Relaxed structures from a DFT study of a free-standing (010) film of 6 cation layers cut from monoclinic (P21/c) ZrO2; with 2 × (O added as a peroxide) on each face per 27 Å² cell

They can include metastable forms, forms that only their symmetry keeps from distorting, and reference structures, such as a clean host or a free molecule. Many lattices were held, and may come from another functional. Learned potentials proposed many of the starting structures, and made any amorphous part.

A film (28 O and 12 Zr atoms), relaxed in r2SCAN+rVV10:
40
Lattice="5.1297 0 0 0.84 5.2242 0 0 0 29" pbc="T T F"
O 3.097 0.456 7.013
O 4.948 2.103 7.038
O 0.962 3.05 7.008
O 2.789 4.741 7.032
Zr 1.47 1.297 8.174
Zr 4.448 3.893 8.151
O 5.94 5.195 9.037
O 2.952 2.589 9.086
O 5.522 2.654 9.636
O 3.413 5.193 9.602
Zr 4.022 1.23 10.53
Zr 1.871 3.94 10.545
O 0.601 0.589 11.473
O 3.187 2.72 11.733
O 3.129 0.177 12.143
O 0.813 3.338 12.204
Zr 1.7 1.552 12.979
Zr 4.334 3.802 13.418
O 5.088 1.831 14.067
O 2.724 2.784 14.436
O 2.304 0.172 14.564
O 5.509 4.443 14.933
Zr 3.914 1.19 15.581
Zr 2.12 4.165 16.02
O 0.393 0.726 16.796
O 3.55 2.79 16.857
O 2.767 0.108 17.267
O 1.021 3.201 17.527
Zr 1.451 1.327 18.455
Zr 4.442 3.842 18.47
O 5.103 0.042 19.364
O 2.993 2.58 19.398
O 3.372 5.201 19.914
O 5.52 2.583 19.963
Zr 4.028 1.281 20.849
Zr 1.89 3.909 20.826
O 0.542 0.437 21.992
O 2.369 2.128 21.968
O 3.517 3.068 21.987
O 5.368 4.715 21.962
